Relaxed structures: Pmmn Cu3Al(100) on P-3m1 TiSe2(0001)

4 cells of Cu3Al(100) on 9 of TiSe2(0001), with [01-2] along [11-20]; the film is strained by +4.4% and +2.4% in the plane and −1.7% along its normal. The learned potential PET-MAD placed the film on the substrate, for up to three pairs of terminations. DFT then relaxed up to 6 Å on each side of the interface, with the rest of the substrate held and the rest of the film rigid, and the same atoms of each slab alone.

The interface (24 Al, 72 Cu, 36 Se and 18 Ti atoms), relaxed in r2SCAN+rVV10:
150
Lattice="10.6385 0 0 -5.3192 9.2132 0 0 0 34.56" pbc="T T F"
Se 1.771 1.024 6.526
Se 5.317 1.024 6.526
Se 8.863 1.024 6.526
Se -0.002 4.095 6.526
Se 3.544 4.095 6.526
Se 7.09 4.095 6.526
Se -1.775 7.166 6.526
Se 1.771 7.166 6.526
Se 5.317 7.166 6.526
Ti 1.765 3.06 8.045
Ti 5.311 3.06 8.045
Ti 8.857 3.06 8.045
Ti -0.008 6.131 8.045
Ti 3.538 6.131 8.045
Ti 7.084 6.131 8.045
Ti -1.781 9.202 8.045
Ti 1.765 9.202 8.045
Ti 5.311 9.202 8.045
Se -0.003 2.05 9.566
Se 3.543 2.05 9.566
Se 7.089 2.05 9.566
Se -1.776 5.121 9.566
Se 1.77 5.121 9.566
Se 5.316 5.121 9.566
Se -3.549 8.192 9.566
Se -0.003 8.192 9.566
Se 3.543 8.192 9.566
Se 7.12 4.08 12.416
Se 5.359 1.021 12.511
Se 8.869 1.014 12.519
Se 0.046 4.124 12.504
Se 3.534 4.122 12.519
Se -1.717 7.204 12.464
Se 1.804 7.199 12.545
Se 5.303 7.22 12.493
Se 1.803 1.04 12.553
Ti -1.741 3.089 13.947
Ti 5.349 3.106 13.934
Ti -3.526 6.135 13.866
Ti 3.6 0.005 13.993
Ti 7.093 0.028 14.042
Ti -0.002 0.062 14.014
Ti 1.764 3.083 14.021
Ti 0.003 6.173 13.984
Ti 3.583 6.159 13.981
Se 7.101 2.135 15.522
Se -1.806 5.143 15.462
Se 5.389 5.143 15.475
Se -3.524 8.167 15.499
Se 0.006 2.09 15.611
Se 3.573 2.074 15.613
Se 1.794 5.131 15.624
Se -0.011 8.205 15.629
Se 3.586 8.209 15.655
Cu 7.213 2.764 17.849
Cu -2.066 5.097 17.828
Cu 5.826 5.113 17.829
Cu 0.574 0.536 17.91
Cu 3.236 0.534 17.913
Cu 5.875 0.473 17.915
Al 8.54 0.493 17.937
Cu -0.743 2.781 17.865
Cu 1.89 2.779 17.93
Al 4.572 2.821 17.903
Al 0.552 5.115 17.909
Cu 3.185 5.115 17.907
Al -3.424 7.381 17.875
Cu 4.527 7.425 17.903
Cu -0.736 7.45 17.886
Cu 1.889 7.424 17.972
Al 7.2 4.348 19.833
Al 0.572 2.037 19.948
Cu 5.897 2.032 19.897
Cu 3.224 2.058 19.92
Cu 8.541 2.075 19.878
Cu -0.792 4.325 19.869
Cu 1.892 4.327 19.917
Cu 4.534 4.361 19.884
Cu -2.065 6.632 19.861
Cu 0.543 6.644 19.902
Al 3.227 6.646 19.924
Cu 5.867 6.645 19.857
Cu 4.583 8.949 19.908
Cu -3.426 8.95 19.87
Al -0.774 8.953 19.932
Cu 1.883 8.969 19.909
Cu 0.588 0.489 21.929
Cu 3.211 0.506 21.932
Cu 5.9 0.501 21.932
Al 8.556 0.507 21.918
Cu -0.774 2.819 21.939
Cu 1.911 2.805 21.941
Al 4.567 2.809 21.92
Cu 7.237 2.82 21.911
Cu -2.092 5.096 21.9
Al 0.563 5.106 21.922
Cu 3.241 5.102 21.928
Cu 5.893 5.115 21.909
Al -3.413 7.408 21.898
Cu -0.759 7.399 21.929
Cu 1.887 7.417 21.93
Cu 4.579 7.401 21.924
Al 0.571 2.038 23.96
Cu 5.88 2.043 23.962
Cu 8.535 2.043 23.96
Cu 3.218 2.05 23.961
Cu 1.891 4.346 23.962
Cu 4.545 4.347 23.96
Al 7.22 4.342 23.96
Cu -0.771 4.354 23.961
Cu -2.099 6.65 23.962
Cu 0.556 6.65 23.96
Al 3.23 6.645 23.96
Cu 5.878 6.657 23.961
Al -0.759 8.948 23.96
Cu -3.434 8.953 23.96
Cu 1.888 8.96 23.961
Cu 4.551 8.953 23.962
Cu 0.567 0.516 25.992
Cu 3.224 0.507 25.979
Cu 5.875 0.502 25.993
Al 8.535 0.514 26.006
Cu -0.765 2.81 25.979
Cu 1.885 2.805 25.993
Al 4.545 2.817 26.006
Cu 7.216 2.819 25.992
Cu -2.104 5.108 25.993
Al 0.556 5.121 26.006
Cu 3.227 5.123 25.992
Cu 5.884 5.113 25.979
Al -3.434 7.424 26.006
Cu -0.763 7.426 25.992
Cu 1.895 7.417 25.979
Cu 4.545 7.412 25.993
Cu 3.219 2.033 28.013
Cu 5.884 2.043 28.007
Cu 8.55 2.051 28.014
Cu -0.77 4.336 28.013
Cu 1.895 4.346 28.007
Cu 4.56 4.355 28.014
Cu -2.095 6.649 28.007
Cu 5.879 6.639 28.013
Cu 0.571 6.658 28.014
Cu 1.89 8.943 28.013
Cu -3.419 8.961 28.014
Cu 4.554 8.953 28.007
Al 0.56 2.046 28.089
Al 7.209 4.349 28.089
Al 3.219 6.652 28.089
Al -0.77 8.956 28.089

The strained slab of Pmmn Cu3Al(100) alone (24 Al and 72 Cu atoms), relaxed in r2SCAN+rVV10:
96
Lattice="10.6385 0 0 -5.3192 9.2132 0 0 0 24" pbc="T T F"
Al 8.554 0.521 6.844
Al 4.564 2.825 6.844
Al 0.575 5.128 6.844
Al -3.414 7.431 6.844
Cu 0.566 0.525 6.936
Cu 3.221 0.53 6.921
Cu 5.887 0.528 6.936
Cu -0.769 2.833 6.921
Cu 1.897 2.831 6.936
Cu 7.215 2.828 6.936
Cu -2.092 5.134 6.936
Cu 3.225 5.132 6.936
Cu 5.881 5.136 6.921
Cu -0.764 7.435 6.936
Cu 1.891 7.439 6.921
Cu 4.558 7.437 6.936
Al 0.596 2.045 8.941
Cu 8.556 2.041 8.937
Cu 3.249 2.064 8.937
Cu 4.566 4.344 8.937
Al 7.245 4.348 8.941
Cu -0.739 4.367 8.937
Cu 0.577 6.648 8.937
Al 3.255 6.652 8.941
Cu 5.91 6.671 8.937
Cu -3.413 8.951 8.937
Al -0.734 8.955 8.941
Cu 1.92 8.974 8.937
Cu 5.903 2.052 8.963
Cu 1.915 4.355 8.963
Cu -2.075 6.658 8.964
Cu 4.574 8.961 8.963
Cu 0.606 0.509 10.977
Cu 3.25 0.513 10.973
Cu 5.921 0.501 10.977
Al 8.573 0.511 10.985
Cu -0.739 2.816 10.973
Cu 1.931 2.804 10.977
Al 4.583 2.814 10.985
Cu 7.255 2.813 10.977
Cu -2.058 5.108 10.977
Al 0.594 5.118 10.985
Cu 3.266 5.116 10.977
Cu 5.91 5.12 10.973
Al -3.395 7.421 10.985
Cu -0.724 7.419 10.977
Cu 1.92 7.424 10.973
Cu 4.591 7.411 10.977
Al 0.595 2.046 13.016
Cu 3.242 2.059 13.017
Cu 5.904 2.051 13.017
Cu 8.559 2.051 13.016
Al 7.244 4.35 13.016
Cu -0.747 4.362 13.017
Cu 1.915 4.354 13.017
Cu 4.569 4.355 13.016
Cu -2.075 6.658 13.017
Cu 0.58 6.658 13.016
Al 3.254 6.653 13.016
Cu 5.902 6.665 13.017
Cu -3.41 8.961 13.016
Al -0.735 8.956 13.016
Cu 1.912 8.969 13.017
Cu 4.574 8.961 13.017
Cu 0.591 0.524 15.048
Cu 3.248 0.515 15.035
Cu 5.899 0.51 15.049
Cu -0.741 2.818 15.035
Cu 1.909 2.813 15.049
Cu 7.24 2.828 15.048
Cu -2.08 5.116 15.049
Cu 3.251 5.131 15.048
Cu 5.908 5.121 15.035
Cu -0.739 7.434 15.048
Cu 1.918 7.425 15.035
Cu 4.569 7.42 15.049
Al 8.559 0.522 15.062
Al 4.569 2.825 15.062
Al 0.58 5.129 15.062
Al -3.41 7.432 15.062
Cu 3.243 2.041 17.069
Al 0.584 2.054 17.145
Cu 5.908 2.051 17.063
Cu 8.573 2.059 17.069
Cu -0.746 4.344 17.069
Cu 1.919 4.354 17.063
Cu 4.584 4.363 17.069
Al 7.232 4.357 17.145
Cu 5.903 6.647 17.069
Cu -2.071 6.657 17.063
Cu 0.595 6.666 17.069
Al 3.243 6.66 17.145
Cu -3.395 8.969 17.069
Al -0.746 8.964 17.145
Cu 1.914 8.951 17.069
Cu 4.578 8.961 17.063
